Relaxed structures: Fdd2 Ag2O3(110) on Fd-3m Ge(111)

2 cells of Ag2O3(110) on 4 of Ge(111), with [001] along [1-21]; the film is strained by −3.7% and −4.3% in the plane and +3.5% along its normal. The learned potential PET-MAD placed the film on the substrate, for up to three pairs of terminations. DFT then relaxed up to 6 Å on each side of the interface, with the rest of the substrate held and the rest of the film rigid, and the same atoms of each slab alone.

The interface (48 Ag, 56 Ge, 4 H and 72 O atoms), relaxed in r2SCAN+rVV10:
180
Lattice="0 6.9296 0 -8.0016 0 0 0 0 64" pbc="T T F"
H -5.991 1.156 7.762
H -1.99 1.156 7.762
H -7.991 4.621 7.762
H -3.99 4.621 7.762
Ge -5.992 1.157 9.304
Ge -1.992 1.157 9.304
Ge -7.993 4.622 9.304
Ge -3.992 4.622 9.304
Ge -7.994 2.312 10.083
Ge -3.993 2.312 10.083
Ge -5.993 5.776 10.083
Ge -1.992 5.776 10.083
Ge -7.994 2.311 12.528
Ge -3.993 2.311 12.528
Ge -5.994 5.775 12.528
Ge -1.993 5.775 12.528
Ge -7.995 0.001 13.35
Ge -3.994 0.001 13.35
Ge -5.994 3.465 13.35
Ge -1.994 3.465 13.35
Ge -4.001 0 15.799
Ge 0 0 15.799
Ge -6.001 3.465 15.799
Ge -2 3.465 15.799
Ge -6.001 1.155 16.616
Ge -2 1.155 16.616
Ge -4.001 4.62 16.616
Ge 0 4.62 16.616
Ge -6.001 1.155 19.066
Ge -2 1.155 19.066
Ge -4.001 4.62 19.066
Ge 0 4.62 19.066
Ge -4.001 2.31 19.882
Ge 0 2.31 19.882
Ge -6.001 5.775 19.882
Ge -2 5.775 19.882
Ge -4.001 2.31 22.332
Ge 0 2.31 22.332
Ge -6.001 5.775 22.332
Ge -2 5.775 22.332
Ge -4.001 0 23.149
Ge 0 0 23.149
Ge -6.001 3.465 23.149
Ge -2 3.465 23.149
Ge -5.988 3.471 25.634
Ge -1.986 3.497 25.575
Ge -7.982 6.861 25.569
Ge -4.042 6.908 25.662
Ge -1.96 1.155 26.23
Ge -6.09 1.166 26.457
Ge -3.963 4.582 26.544
Ge -0.008 4.573 26.515
Ge -1.924 1.375 28.619
Ge -6.489 1.464 28.9
Ge -3.989 4.941 29.041
Ge -0.263 4.972 28.97
Ge -4.183 1.862 29.455
Ge -6.138 6.021 29.613
Ge -1.062 3.005 30.219
O -4.158 3.528 30.159
Ge -2.424 6.521 30.188
O -3.744 0.734 30.812
Ag -6.805 3.519 31.128
Ag -7.605 0.803 31.232
O -5.968 5.628 31.345
O -1.465 6.336 31.638
O -1.911 3.039 31.727
O -5.848 1.814 32.336
Ag -4.33 3.208 32.75
Ag -4.624 6.682 32.673
O -7.6 3.788 33.236
O -7.554 0.135 33.425
Ag -1.493 4.226 33.386
Ag -1.506 0.56 33.495
O -3.39 4.822 33.642
O -3.399 1.058 33.754
Ag -6.545 5.165 34.237
Ag -6.503 1.607 34.27
O -5.112 2.892 34.88
O -1.208 1.832 34.977
O -1.161 5.313 34.99
O -5.159 6.36 35.01
Ag -3.861 1.547 35.697
Ag -3.878 5.028 35.684
O -6.881 1.113 36.216
O -6.857 4.499 36.286
Ag -0.798 0.644 36.491
Ag -0.788 4.09 36.483
O -2.712 0.133 36.601
O -2.722 3.615 36.575
O -4.489 1.869 37.618
O -4.489 5.334 37.618
Ag -6.395 2.405 37.698
Ag -6.395 5.87 37.698
O -0.33 2.787 37.961
O -0.33 6.251 37.961
Ag -3.301 3.261 38.508
Ag -3.301 6.726 38.508
O -5.994 0.143 39.204
O -2.002 1.099 39.199
O -5.994 3.608 39.204
O -2.002 4.564 39.199
Ag -0.689 3.305 39.91
Ag -0.689 6.77 39.91
O -3.708 2.783 40.458
O -3.708 6.248 40.458
Ag -5.632 2.374 40.697
Ag -5.632 5.838 40.697
O -7.556 1.87 40.792
O -7.556 5.335 40.792
O -1.309 0.137 41.825
O -1.309 3.602 41.825
Ag -3.215 0.672 41.904
Ag -3.215 4.137 41.904
O -5.151 1.054 42.167
O -5.151 4.519 42.167
Ag -0.12 1.529 42.715
Ag -0.12 4.993 42.715
O -2.813 1.876 43.411
O -6.823 2.831 43.406
O -2.813 5.34 43.411
O -6.823 6.296 43.406
Ag -5.51 1.573 44.117
Ag -5.51 5.038 44.117
O -0.528 1.051 44.665
O -0.528 4.515 44.665
Ag -2.451 0.641 44.904
Ag -2.451 4.106 44.904
O -4.376 0.138 44.999
O -4.376 3.603 44.999
O -6.13 1.869 46.031
O -6.13 5.334 46.031
Ag -0.034 2.405 46.111
Ag -0.034 5.87 46.111
O -1.971 2.787 46.374
O -1.971 6.251 46.374
Ag -4.941 3.261 46.922
Ag -4.941 6.726 46.922
O -7.635 0.143 47.617
O -3.643 1.099 47.612
O -7.635 3.608 47.617
O -3.643 4.564 47.612
Ag -2.33 3.305 48.324
Ag -2.33 6.77 48.324
O -5.349 2.783 48.871
O -5.349 6.248 48.871
Ag -7.272 2.374 49.11
Ag -7.272 5.838 49.11
O -1.195 1.87 49.206
O -1.195 5.335 49.206
O -2.949 0.137 50.238
O -2.949 3.602 50.238
Ag -4.855 0.672 50.318
Ag -4.855 4.137 50.318
O -6.79 1.07 50.601
O -6.79 4.534 50.601
Ag -1.789 1.537 51.144
Ag -1.789 5.002 51.144
O -4.442 1.923 51.771
O -4.442 5.388 51.771
O -0.52 2.851 51.852
O -0.52 6.316 51.852
Ag -7.211 1.575 52.58
Ag -7.211 5.04 52.58
O -2.168 1.03 53.107
O -2.168 4.495 53.107
Ag -4.119 0.66 53.261
Ag -4.119 4.125 53.261
O -6.022 0.18 53.385
O -6.022 3.645 53.385
O -7.821 1.908 54.492
Ag -1.737 2.599 54.511
O -7.821 5.373 54.492
Ag -1.737 6.064 54.511
O -3.751 2.833 54.74
O -3.751 6.298 54.74
Ag -6.013 2.637 55.286
Ag -6.013 6.102 55.286
O -5.826 0.958 56.219
O -5.826 4.423 56.219

The strained slab of Fdd2 Ag2O3(110) alone (48 Ag and 72 O atoms), relaxed in r2SCAN+rVV10:
120
Lattice="0 6.9296 0 -8.0016 0 0 0 0 38.4" pbc="T T F"
O -4.709 3.401 6.281
O -4.589 0.045 6.528
Ag -6.559 3.582 7.037
Ag -6.253 0.126 7.552
O -2.022 2.857 7.584
O -1.976 6.287 7.675
Ag -3.904 2.344 7.797
Ag -3.833 5.713 7.867
O -5.833 5.208 8.021
O -5.9 1.959 8.07
O -7.685 3.625 8.876
O -7.626 0.162 9.043
Ag -1.569 0.608 9.131
Ag -1.581 4.02 9.121
O -3.487 1.093 9.351
O -3.488 4.432 9.392
Ag -6.542 4.967 9.944
Ag -6.555 1.62 10.018
O -1.18 1.837 10.633
O -1.19 5.259 10.614
O -5.217 6.238 10.608
O -5.217 2.854 10.708
Ag -3.91 1.542 11.341
Ag -3.909 4.981 11.344
O -6.903 1.054 11.922
O -6.92 4.53 11.903
Ag -0.836 0.625 12.139
Ag -0.835 4.091 12.143
O -2.755 0.124 12.229
O -2.748 3.592 12.247
O -4.516 1.858 13.274
O -4.516 5.323 13.274
Ag -6.422 2.394 13.354
Ag -6.422 5.859 13.354
O -0.357 2.776 13.617
O -0.357 6.24 13.617
Ag -3.328 3.25 14.164
Ag -3.328 6.715 14.164
O -6.021 0.132 14.86
O -2.029 1.088 14.855
O -6.021 3.597 14.86
O -2.029 4.553 14.855
Ag -0.716 3.294 15.566
Ag -0.716 6.759 15.566
O -3.735 2.772 16.114
O -3.735 6.237 16.114
O -7.583 1.859 16.448
Ag -5.659 2.363 16.353
O -7.583 5.324 16.448
Ag -5.659 5.827 16.353
O -1.336 0.126 17.481
O -1.336 3.591 17.481
Ag -3.242 0.661 17.561
Ag -3.242 4.126 17.561
O -5.178 1.043 17.823
O -5.178 4.508 17.823
Ag -0.147 1.517 18.371
Ag -0.147 4.982 18.371
O -2.84 1.865 19.067
O -6.85 2.82 19.062
O -2.84 5.329 19.067
O -6.85 6.285 19.062
Ag -5.537 1.562 19.773
Ag -5.537 5.027 19.773
O -0.555 1.04 20.321
O -0.555 4.504 20.321
Ag -2.478 0.63 20.56
Ag -2.478 4.095 20.56
O -4.403 0.127 20.655
O -4.403 3.591 20.655
O -6.157 1.858 21.687
O -6.157 5.323 21.687
Ag -0.061 2.394 21.767
Ag -0.061 5.859 21.767
O -1.998 2.776 22.03
O -1.998 6.24 22.03
Ag -4.968 3.25 22.578
Ag -4.968 6.715 22.578
O -7.662 0.132 23.273
O -3.67 1.088 23.269
O -7.662 3.597 23.273
O -3.67 4.553 23.269
Ag -2.357 3.294 23.98
Ag -2.357 6.759 23.98
O -5.376 2.772 24.527
O -5.376 6.237 24.527
Ag -7.299 2.363 24.766
Ag -7.299 5.827 24.766
O -1.222 1.859 24.862
O -1.222 5.324 24.862
O -2.976 0.126 25.894
O -2.976 3.591 25.894
Ag -4.882 0.661 25.974
Ag -4.882 4.126 25.974
O -6.817 1.058 26.257
O -6.817 4.523 26.257
Ag -1.816 1.526 26.8
Ag -1.816 4.991 26.8
O -4.469 1.912 27.427
O -4.469 5.377 27.427
O -0.547 2.84 27.508
O -0.547 6.305 27.508
Ag -7.238 1.564 28.236
Ag -7.238 5.029 28.236
O -2.195 1.019 28.764
O -2.195 4.484 28.764
Ag -4.146 0.649 28.917
Ag -4.146 4.114 28.917
O -6.049 0.169 29.041
O -6.049 3.634 29.041
O -7.848 1.897 30.148
O -7.848 5.362 30.148
Ag -1.764 2.588 30.168
Ag -1.764 6.053 30.168
O -3.777 2.822 30.397
O -3.777 6.287 30.397
Ag -6.04 2.626 30.942
Ag -6.04 6.09 30.942
O -5.853 0.947 31.875
O -5.853 4.412 31.875
